Relaxed structures from a DFT study of Si on Hf's site in a stack of monoclinic HfO2(010) between W(110) electrodes with 5.6 more O per nm²

They can include metastable forms and reference structures, such as a clean host or a free molecule. Learned potentials proposed many of the starting structures, and made any amorphous part.

A periodic cell (Hf55O124SiW75), relaxed in r2SCAN:
255
Lattice="10.59 0 0 -1.6816 10.0883 0 -0.566 0.2273 30.3975" pbc="T T T"
W 2.449 0.936 0.042
W 5.588 6.917 0.031
W 10.403 0.153 0.142
W 2.597 3.568 0.065
W 0.173 5.568 0.086
W 3.002 8.886 0.086
W 6.31 0.532 2.158
W 9.012 1.206 2.212
W 3.876 2.547 2.224
W 6.559 3.216 2.172
W 9.255 3.889 2.192
W 1.367 4.561 2.244
W 4.093 5.239 2.214
W 6.797 5.916 2.158
W -1.102 6.598 2.202
W 1.6 7.248 2.246
W 4.353 7.94 2.17
W 7.057 8.602 2.189
W -0.817 9.274 2.24
W 1.91 9.938 2.209
W 1.132 1.888 2.264
W 2.344 0.872 4.445
W 5.067 1.549 4.427
W 7.766 2.219 4.436
W -0.129 2.899 4.44
W 2.608 3.567 4.442
W 5.32 4.236 4.425
W 8.025 4.905 4.438
W 2.865 6.256 4.435
W 5.568 6.921 4.436
W 8.276 7.598 4.433
W 3.134 8.947 4.443
W 5.83 9.618 4.448
W 10.218 0.196 4.456
W 0.126 5.581 4.455
W 0.411 8.273 4.456
W 1.101 1.907 6.614
W 3.839 2.572 6.637
W 1.328 4.588 6.647
W 6.768 5.919 6.638
W 6.294 0.534 6.731
W 8.999 1.228 6.711
W 6.51 3.231 6.684
W 9.226 3.917 6.705
W 4.066 5.245 6.676
W -1.107 6.605 6.706
W 1.63 7.281 6.683
W 4.323 7.948 6.703
W 7.053 8.611 6.703
W -0.841 9.282 6.692
W 1.943 9.975 6.66
W 10.293 0.261 8.812
W 2.346 0.894 8.781
W 2.427 3.575 8.75
W 5.479 6.902 8.779
W 0.566 8.38 8.825
W 4.993 1.63 8.922
W 7.755 2.18 8.888
W -0.159 2.917 8.949
W 7.87 4.896 8.874
W 0.132 5.649 8.943
W 2.695 6.134 8.949
W 5.917 9.598 8.945
W 5.245 4.251 8.974
W 8.241 7.484 8.988
W 3.146 9.044 9.034
O -0.626 7.439 10.123
O 4.988 8.274 10.241
O 8.6 3.54 10.304
O 7.774 9.106 10.282
O 5.164 5.638 10.526
O 5.163 0.437 10.572
O 7.816 0.931 10.628
O 1.79 8.572 10.589
O 7.752 6.243 10.695
O -0.045 1.653 10.763
O 4.832 3.095 10.79
O 2.437 0.956 10.921
Si 1.532 2.337 10.939
O 2.654 6.239 10.939
O -0.082 5.208 10.972
Hf 6.485 2.133 11.633
Hf 0.867 6.944 11.708
Hf 3.558 4.603 11.757
Hf 6.054 7.089 11.752
Hf 8.735 4.925 12.028
Hf 9.381 0.152 12.083
O 1.898 3.402 12.11
Hf 2.187 9.966 12.142
O 6.936 3.861 12.574
O 6.109 8.917 12.661
O 0.692 8.697 12.845
O 4.719 6.184 13.013
O 5.446 1.158 13.081
O 8.07 1.322 13.189
O 7.331 6.241 13.213
O -0.633 6.28 13.172
O 0.126 1.151 13.269
O 1.989 5.964 13.281
O 2.901 1.06 13.448
O 3.366 8.739 13.388
O 8.604 8.821 13.398
O 4.247 3.749 13.517
O 9.559 3.773 13.496
Hf 5.94 4.825 14.196
Hf -0.282 9.919 14.225
Hf 5.033 9.879 14.153
Hf 0.543 4.889 14.34
Hf 3.286 7.072 14.604
Hf 8.596 7.193 14.629
Hf 4.127 2.079 14.711
Hf 9.457 2.069 14.664
O 5.038 8.143 15.238
O 0.665 3.111 15.283
O 5.965 3.098 15.264
O -0.323 8.202 15.39
O 5.359 0.668 15.74
O 7.997 0.677 15.67
O 4.524 5.713 15.716
O 7.175 5.74 15.699
O 0.052 0.704 15.845
O 2.671 0.679 15.835
O -0.752 5.716 15.762
O 1.863 5.748 15.774
O 2.392 8.184 16.097
O 7.649 8.199 16.135
O 3.26 3.137 16.193
O 8.565 3.134 16.183
Hf 6.804 2.07 16.803
Hf 5.93 7.133 16.783
Hf 0.648 7.158 16.838
Hf 1.484 2.072 16.86
Hf 2.38 9.922 17.236
Hf 3.223 4.891 17.253
Hf 8.505 4.879 17.253
Hf 7.667 9.92 17.257
O 1.477 3.844 17.916
O 6.761 3.829 17.889
O 5.903 8.873 17.888
O 0.666 8.864 17.956
O 0.192 1.23 18.337
O 5.487 1.227 18.267
O -0.663 6.276 18.283
O 4.639 6.273 18.259
O 2.841 1.229 18.402
O 8.135 1.219 18.369
O 1.997 6.283 18.382
O 7.282 6.274 18.364
O 4.116 3.847 18.765
O 9.397 3.841 18.765
O 3.284 8.883 18.753
O 8.568 8.879 18.754
Hf 0.557 4.88 19.404
Hf 5.857 4.882 19.395
Hf -0.27 9.929 19.424
Hf 5.018 9.93 19.398
Hf 4.11 2.106 19.849
Hf 8.556 7.15 19.85
Hf 3.267 7.157 19.842
Hf 9.404 2.104 19.863
O 0.547 3.147 20.506
O 5.856 3.152 20.503
O -0.299 8.198 20.518
O 5.018 8.206 20.505
O 2.678 0.7 20.896
O 7.973 0.709 20.896
O 1.827 5.765 20.868
O 7.122 5.775 20.88
O 0.03 0.716 21.009
O 5.33 0.719 20.973
O -0.812 5.758 20.957
O 4.489 5.77 20.951
O 3.176 3.15 21.314
O 8.477 3.154 21.338
O 2.355 8.206 21.337
O 7.657 8.208 21.365
Hf 1.45 2.092 22.014
Hf 6.748 2.102 22.013
Hf 0.617 7.141 21.992
Hf 5.915 7.169 22.002
Hf 3.189 4.904 22.397
Hf 8.482 4.909 22.428
Hf 2.369 9.946 22.439
Hf 7.64 9.945 22.47
O 1.456 3.842 23.068
O 6.748 3.843 23.103
O 0.621 8.873 23.131
O 5.902 8.89 23.15
O 2.812 1.24 23.497
O 5.461 1.242 23.52
O -0.686 6.32 23.469
O 1.986 6.299 23.497
O 4.626 6.324 23.477
O 0.156 1.217 23.556
O 8.095 1.236 23.564
O 7.276 6.299 23.557
O 9.378 3.843 23.874
O 4.112 3.872 23.855
O 3.27 8.892 23.939
O 8.521 8.889 23.991
Hf 0.538 4.91 24.527
Hf 5.842 4.932 24.548
Hf -0.31 9.883 24.57
Hf 4.968 9.923 24.63
Hf 3.995 2.173 25.006
Hf 3.275 7.144 25.034
Hf 9.297 2.152 25.059
Hf 8.541 7.159 25.104
O 0.411 3.206 25.635
O 5.644 3.302 25.747
O 4.941 8.243 25.849
O -0.38 8.257 25.843
O 2.528 0.776 25.966
O 1.876 5.754 25.954
O 7.814 0.778 26.099
O -0.782 5.761 26.06
O 4.515 5.789 26.126
O 7.154 5.763 26.06
O 5.171 0.897 26.306
O 2.961 3.216 26.355
O 8.214 3.25 26.361
O 2.264 8.307 26.395
O -0.201 0.875 26.51
O 7.493 8.268 26.562
Hf 0.759 7.011 27.139
Hf 6.575 2.339 27.234
Hf 5.962 6.972 27.206
Hf 1.23 2.343 27.279
Hf 2.024 10.003 27.437
Hf 7.35 9.972 27.628
Hf 3.459 4.736 27.681
Hf 8.825 4.781 27.689
O -0.541 3.188 28.289
O 2.387 6.367 28.415
O 2.314 1.067 28.464
O 1.882 3.812 28.488
O -0.296 5.986 28.49
O 7.482 1.05 28.642
O 4.752 3.092 28.57
O 7.634 6.35 28.619
O 0.972 8.588 28.619
O 7.262 3.731 28.691
O 5.01 5.824 28.694
O 5.918 8.407 28.83
O -1.867 9.082 29.005
O 3.365 10.26 29.043
W 4.538 1.818 30.346
W -0.578 3.042 30.264
W 7.738 7.727 30.271
W -0.182 8.515 30.325
W 5.343 9.865 30.303
W 7.365 2.392 30.384
W 4.765 4.433 30.36
W 7.52 5.083 30.357
W 2.317 6.464 30.394

A periodic cell (Hf55O124SiW75), relaxed in r2SCAN:
255
Lattice="10.59 0 0 -1.6816 10.0883 0 -0.566 0.2273 30.3975" pbc="T T T"
W 2.488 0.941 0.05
W 5.634 6.915 0.034
W 10.44 0.154 0.143
W 2.643 3.576 0.066
W 0.208 5.566 0.087
W 3.04 8.892 0.087
W 6.356 0.536 2.16
W 9.061 1.21 2.223
W 3.927 2.55 2.233
W 6.605 3.218 2.173
W 9.301 3.89 2.201
W 1.418 4.567 2.243
W 4.139 5.24 2.214
W 6.844 5.919 2.162
W -1.057 6.599 2.205
W 1.645 7.252 2.249
W 4.396 7.942 2.169
W 7.104 8.606 2.193
W -0.769 9.276 2.243
W 1.956 9.943 2.217
W 1.183 1.892 2.265
W 10.277 0.199 4.449
W 5.123 1.55 4.443
W 7.822 2.213 4.443
W -0.069 2.901 4.441
W 2.66 3.57 4.442
W 5.384 4.239 4.439
W 0.178 5.584 4.447
W 2.923 6.267 4.433
W 5.623 6.923 4.432
W 8.324 7.597 4.439
W 3.183 8.964 4.446
W 5.872 9.61 4.447
W 2.394 0.875 4.461
W 8.076 4.9 4.456
W 0.46 8.278 4.457
W 1.157 1.879 6.646
W 3.896 2.575 6.63
W 1.402 4.585 6.616
W 1.695 7.296 6.648
W 6.346 0.545 6.749
W 9.041 1.218 6.665
W 6.586 3.225 6.733
W 9.281 3.902 6.691
W 4.132 5.255 6.663
W 6.836 5.897 6.678
W -1.049 6.591 6.716
W 4.375 7.961 6.717
W 7.111 8.595 6.692
W -0.795 9.277 6.705
W 1.976 9.977 6.709
W 2.549 3.641 8.742
W 0.187 5.681 8.834
W 5.516 6.893 8.776
W 10.298 0.19 8.855
W 2.36 0.988 8.865
W 5.006 1.635 8.914
W 7.892 2.095 8.948
W 2.729 6.203 8.945
W 0.562 8.328 8.884
W -0.055 2.89 9.001
W 5.253 4.252 8.951
W 8.005 4.816 8.962
W 8.214 7.434 8.998
W 5.997 9.566 8.97
W 3.14 9.054 9.055
O -0.419 9.769 9.967
O -0.822 4.553 10.207
O -0.517 7.157 10.186
O 5.004 8.267 10.246
O 7.714 8.988 10.343
O 5.161 5.64 10.519
O 5.191 0.478 10.617
O 7.71 3.432 10.57
O 1.834 8.659 10.633
O 7.81 0.83 10.66
O 7.723 6.233 10.707
O 4.887 3.142 10.778
O 2.64 6.29 10.946
O 2.573 1.422 11.037
Si 1.531 2.722 10.953
Hf 6.461 2.095 11.618
Hf 3.575 4.636 11.729
Hf 0.914 7.121 11.783
Hf 6.025 7.083 11.753
Hf 8.49 4.79 12.05
Hf 2.119 10.135 12.147
Hf 7.58 10.092 12.128
O 1.665 3.773 12.263
O 6.036 8.861 12.745
O 6.834 3.783 12.836
O 0.635 8.808 12.815
O -0.607 6.122 12.886
O 4.683 6.197 13.015
O 5.341 1.226 13.144
O 0.015 1.125 13.151
O 7.974 1.269 13.198
O 7.3 6.203 13.222
O 1.935 6.187 13.323
O 9.521 3.717 13.421
O 3.276 8.81 13.419
O 8.577 8.757 13.39
O 2.772 1.131 13.501
O 4.12 3.78 13.541
Hf 0.585 4.811 14.158
Hf 4.926 9.909 14.194
Hf -0.376 9.957 14.229
Hf 5.839 4.833 14.262
Hf 9.378 2.063 14.632
Hf 3.245 7.124 14.634
Hf 8.56 7.151 14.644
Hf 4.049 2.097 14.743
O 0.607 3.085 15.233
O -0.347 8.181 15.329
O 4.989 8.174 15.274
O 5.823 3.136 15.375
O -0.794 5.687 15.641
O 7.931 0.683 15.689
O 1.815 5.705 15.742
O 7.12 5.742 15.717
O -0.024 0.696 15.79
O 5.291 0.67 15.768
O 4.464 5.748 15.754
O 2.598 0.67 15.857
O 8.499 3.138 16.138
O 2.335 8.178 16.116
O 7.624 8.186 16.111
O 3.171 3.144 16.212
Hf 1.418 2.088 16.845
Hf 6.746 2.072 16.824
Hf 0.605 7.12 16.784
Hf 5.887 7.136 16.802
Hf 8.476 4.872 17.226
Hf 3.166 4.899 17.258
Hf 2.312 9.917 17.256
Hf 7.618 9.918 17.25
O 1.423 3.84 17.918
O 6.755 3.825 17.914
O 0.607 8.84 17.937
O 5.878 8.873 17.896
O -0.705 6.258 18.227
O 0.14 1.216 18.304
O 5.441 1.227 18.285
O 4.603 6.278 18.278
O 2.787 1.224 18.407
O 8.093 1.217 18.373
O 1.952 6.282 18.37
O 7.249 6.274 18.358
O 9.367 3.83 18.742
O 8.527 8.874 18.742
O 4.084 3.844 18.757
O 3.246 8.88 18.755
Hf 0.513 4.882 19.398
Hf 5.826 4.88 19.398
Hf -0.308 9.92 19.409
Hf 4.979 9.931 19.408
Hf 4.072 2.104 19.848
Hf 8.518 7.149 19.84
Hf 3.232 7.152 19.84
Hf 9.369 2.104 19.857
O 0.514 3.146 20.498
O 5.817 3.153 20.512
O -0.329 8.191 20.504
O 4.983 8.206 20.509
O 2.646 0.694 20.892
O 7.941 0.709 20.898
O -0.845 5.758 20.938
O 1.797 5.765 20.86
O 7.092 5.776 20.877
O -0.002 0.715 20.995
O 5.3 0.719 20.975
O 4.458 5.771 20.955
O 3.144 3.151 21.31
O 8.446 3.157 21.328
O 2.326 8.207 21.335
O 7.629 8.209 21.355
Hf 1.424 2.09 22.005
Hf 6.722 2.104 22.012
Hf 0.593 7.145 21.985
Hf 5.89 7.17 22.002
Hf 3.165 4.902 22.398
Hf 8.461 4.909 22.425
Hf 2.344 9.944 22.441
Hf 7.619 9.944 22.469
O 1.434 3.841 23.063
O 6.732 3.844 23.102
O 0.598 8.875 23.129
O 5.886 8.892 23.15
O 0.139 1.217 23.548
O 2.793 1.244 23.495
O 5.444 1.245 23.52
O -0.704 6.318 23.459
O 1.969 6.301 23.489
O 4.61 6.325 23.479
O 7.26 6.302 23.55
O 8.079 1.239 23.564
O 9.363 3.844 23.87
O 4.099 3.873 23.851
O 3.258 8.894 23.937
O 8.509 8.89 23.987
Hf 0.525 4.914 24.524
Hf 5.831 4.935 24.548
Hf -0.324 9.89 24.574
Hf 4.957 9.929 24.636
Hf 3.992 2.173 25.001
Hf 3.267 7.145 25.031
Hf 9.291 2.153 25.056
Hf 8.534 7.16 25.099
O 0.407 3.21 25.633
O 5.644 3.302 25.746
O 4.938 8.245 25.849
O -0.383 8.258 25.838
O 1.867 5.763 25.944
O 2.535 0.777 25.964
O 7.146 5.77 26.049
O 7.821 0.776 26.098
O -0.788 5.765 26.059
O 4.51 5.793 26.128
O 5.179 0.896 26.298
O 2.964 3.222 26.354
O 8.217 3.251 26.365
O 2.265 8.313 26.394
O -0.188 0.872 26.497
O 7.497 8.272 26.56
Hf 0.764 7.017 27.135
Hf 6.578 2.343 27.239
Hf 5.968 6.978 27.201
Hf 1.242 2.346 27.274
Hf 2.034 10.008 27.439
Hf 7.366 9.974 27.629
Hf 3.481 4.73 27.689
Hf 8.849 4.772 27.695
O -0.52 3.18 28.291
O 2.412 6.369 28.409
O 2.325 1.071 28.462
O 1.903 3.808 28.492
O -0.264 5.972 28.488
O 7.505 1.058 28.64
O 4.779 3.084 28.56
O 7.666 6.351 28.614
O 0.995 8.588 28.619
O 7.28 3.735 28.696
O 5.039 5.823 28.694
O 5.954 8.409 28.834
O -1.837 9.09 29.001
O 3.387 10.271 29.038
W 4.569 1.821 30.344
W -0.547 3.04 30.275
W 7.77 7.729 30.264
W -0.144 8.521 30.33
W 5.39 9.871 30.312
W 7.407 2.398 30.387
W 4.802 4.435 30.361
W 7.558 5.091 30.358
W 2.356 6.467 30.386

A periodic cell (Hf55O124SiW75), relaxed in r2SCAN:
255
Lattice="10.59 0 0 -1.6816 10.0883 0 -0.566 0.2273 30.3975" pbc="T T T"
W 2.461 0.944 0.05
W 5.604 6.918 0.031
W 10.408 0.152 0.143
W 2.618 3.573 0.066
W 0.18 5.562 0.09
W 3.008 8.888 0.088
W 6.321 0.534 2.16
W 9.026 1.209 2.219
W 3.89 2.551 2.237
W 6.571 3.218 2.175
W 9.268 3.887 2.203
W 1.385 4.567 2.245
W 4.104 5.241 2.222
W 6.809 5.917 2.165
W -1.089 6.6 2.204
W 4.365 7.941 2.173
W 7.07 8.605 2.194
W -0.801 9.275 2.242
W 1.923 9.941 2.217
W 1.149 1.889 2.263
W 1.612 7.249 2.252
W 5.081 1.549 4.441
W 7.774 2.214 4.441
W -0.112 2.903 4.43
W 5.344 4.241 4.444
W 2.881 6.261 4.441
W 5.58 6.92 4.447
W 8.285 7.598 4.439
W 3.146 8.959 4.447
W 5.832 9.61 4.444
W 10.234 0.201 4.457
W 2.354 0.872 4.46
W 2.618 3.57 4.454
W 8.035 4.907 4.453
W 0.142 5.579 4.458
W 0.422 8.272 4.46
W 1.121 1.893 6.644
W 3.863 2.593 6.634
W 1.36 4.576 6.644
W 8.991 1.21 6.657
W 6.53 3.227 6.722
W 9.229 3.897 6.683
W 4.067 5.244 6.699
W 6.795 5.901 6.683
W -1.091 6.594 6.72
W 1.649 7.294 6.656
W 4.338 7.958 6.719
W 7.069 8.6 6.706
W -0.843 9.272 6.718
W 1.944 9.973 6.693
W 6.297 0.537 6.752
W 10.281 0.221 8.841
W 2.353 0.979 8.753
W 0.142 5.7 8.839
W 5.483 6.899 8.794
W 7.777 2.127 8.91
W -0.162 2.927 8.888
W 2.481 3.555 8.892
W 2.686 6.184 8.934
W 0.547 8.345 8.897
W 4.934 1.648 8.977
W 5.223 4.265 8.954
W 7.952 4.835 8.981
W 8.203 7.449 9.008
W 3.145 9.05 9.05
W 5.957 9.577 8.957
O -0.358 9.908 10.019
O -0.852 4.558 10.202
O -0.551 7.193 10.197
O 4.977 8.285 10.263
O 7.743 9.033 10.321
O 7.835 0.858 10.633
O 7.691 3.437 10.575
O 5.173 5.63 10.563
O 1.84 8.654 10.632
O 5.185 0.484 10.663
O 7.72 6.241 10.714
O 4.897 3.104 10.791
O -0.085 1.977 10.922
Si 1.347 2.845 11
O 2.671 6.286 10.956
Hf 6.496 2.09 11.633
Hf 3.612 4.638 11.707
Hf 0.926 7.064 11.751
Hf 6.051 7.121 11.763
Hf 9.397 0.148 12.076
Hf 8.496 4.783 12.058
Hf 2.33 9.925 12.235
O 1.534 3.836 12.311
O 6.135 8.918 12.716
O 6.843 3.78 12.844
O -0.593 6.119 12.879
O 0.742 8.732 12.853
O 4.717 6.205 13.037
O 5.454 1.169 13.19
O 8.076 1.304 13.191
O 7.323 6.212 13.222
O 0.107 1.14 13.289
O 2.863 1.124 13.258
O 1.962 6.189 13.334
O 8.66 8.788 13.339
O 3.41 8.745 13.418
O 9.507 3.74 13.472
O 4.127 3.77 13.515
Hf 0.597 4.821 14.164
Hf -0.29 9.944 14.194
Hf 5.069 9.897 14.212
Hf 5.87 4.839 14.264
Hf 8.596 7.188 14.617
Hf 4.089 2.076 14.69
Hf 9.436 2.073 14.67
Hf 3.286 7.063 14.656
O 0.635 3.109 15.263
O -0.314 8.192 15.324
O 5.041 8.152 15.28
O 5.834 3.123 15.357
O -0.777 5.715 15.646
O 2.679 0.693 15.734
O 7.993 0.687 15.693
O 1.846 5.697 15.749
O 7.145 5.743 15.715
O 0.055 0.69 15.839
O 5.348 0.66 15.768
O 4.494 5.724 15.762
O 2.37 8.175 16.092
O 7.659 8.198 16.098
O 3.214 3.13 16.186
O 8.517 3.141 16.161
Hf 1.47 2.075 16.836
Hf 6.769 2.081 16.824
Hf 0.63 7.12 16.777
Hf 5.928 7.133 16.812
Hf 8.502 4.884 17.222
Hf 2.367 9.909 17.235
Hf 3.193 4.875 17.26
Hf 7.669 9.922 17.261
O 1.455 3.823 17.917
O 6.766 3.833 17.907
O 0.636 8.855 17.904
O 5.92 8.87 17.902
O -0.673 6.261 18.227
O 0.181 1.225 18.326
O 5.476 1.225 18.287
O 4.63 6.269 18.276
O 2.832 1.212 18.364
O 8.126 1.217 18.369
O 1.979 6.276 18.363
O 7.281 6.275 18.361
O 9.387 3.837 18.744
O 3.278 8.875 18.733
O 8.564 8.869 18.742
O 4.107 3.834 18.758
Hf 0.538 4.878 19.392
Hf 5.848 4.878 19.402
Hf -0.275 9.916 19.4
Hf 5.012 9.929 19.404
Hf 4.098 2.096 19.845
Hf 3.255 7.148 19.835
Hf 8.545 7.146 19.847
Hf 9.394 2.106 19.858
O 0.533 3.15 20.5
O 5.835 3.148 20.51
O -0.299 8.187 20.494
O 5.002 8.203 20.504
O 2.67 0.697 20.872
O 7.963 0.708 20.895
O -0.824 5.756 20.938
O 1.817 5.762 20.854
O 7.111 5.774 20.878
O 0.022 0.712 20.998
O 5.322 0.713 20.972
O 4.476 5.767 20.952
O 3.163 3.146 21.307
O 8.463 3.156 21.33
O 2.345 8.205 21.327
O 7.65 8.207 21.354
Hf 1.44 2.088 22.005
Hf 6.739 2.101 22.015
Hf 0.611 7.137 21.984
Hf 5.905 7.168 22.003
Hf 3.179 4.898 22.395
Hf 8.475 4.906 22.428
Hf 2.362 9.941 22.436
Hf 7.635 9.946 22.467
O 1.446 3.837 23.062
O 6.742 3.843 23.102
O 0.61 8.872 23.118
O 5.896 8.891 23.144
O 0.15 1.214 23.55
O 2.806 1.238 23.486
O 5.453 1.241 23.517
O -0.692 6.315 23.457
O 1.979 6.297 23.487
O 4.619 6.322 23.476
O 8.09 1.236 23.563
O 7.27 6.3 23.552
O 9.371 3.84 23.872
O 4.104 3.87 23.851
O 3.263 8.891 23.933
O 8.516 8.886 23.986
Hf 0.531 4.907 24.524
Hf 5.836 4.933 24.549
Hf -0.315 9.881 24.565
Hf 4.963 9.923 24.631
Hf 3.988 2.172 25.004
Hf 3.27 7.143 25.032
Hf 9.292 2.149 25.064
Hf 8.535 7.159 25.105
O 0.407 3.205 25.634
O 5.639 3.301 25.743
O 4.939 8.24 25.837
O -0.381 8.255 25.836
O 1.869 5.757 25.945
O 2.526 0.774 25.96
O 7.811 0.776 26.098
O -0.786 5.761 26.057
O 4.51 5.788 26.127
O 7.149 5.765 26.055
O 5.168 0.896 26.302
O 2.958 3.215 26.357
O 8.211 3.251 26.363
O 2.264 8.308 26.394
O -0.206 0.875 26.514
O 7.494 8.268 26.561
Hf 0.76 7.01 27.138
Hf 6.57 2.344 27.237
Hf 5.96 6.975 27.207
Hf 1.225 2.343 27.283
Hf 2.021 10.004 27.437
Hf 7.343 9.968 27.639
Hf 3.465 4.731 27.687
Hf 8.829 4.781 27.693
O -0.539 3.189 28.291
O 2.395 6.368 28.412
O 2.312 1.068 28.463
O 1.885 3.812 28.491
O -0.285 5.98 28.49
O 7.476 1.058 28.639
O 4.763 3.088 28.567
O 7.638 6.355 28.619
O 0.976 8.587 28.619
O 7.265 3.736 28.695
O 5.019 5.823 28.696
O 5.898 8.419 28.811
O -1.86 9.085 29.009
O 3.363 10.267 29.046
W -0.573 3.04 30.273
W 7.758 7.727 30.286
W -0.17 8.519 30.331
W 5.356 9.872 30.305
W 4.542 1.822 30.351
W 7.38 2.396 30.385
W 4.771 4.436 30.363
W 7.531 5.092 30.358
W 2.335 6.467 30.393
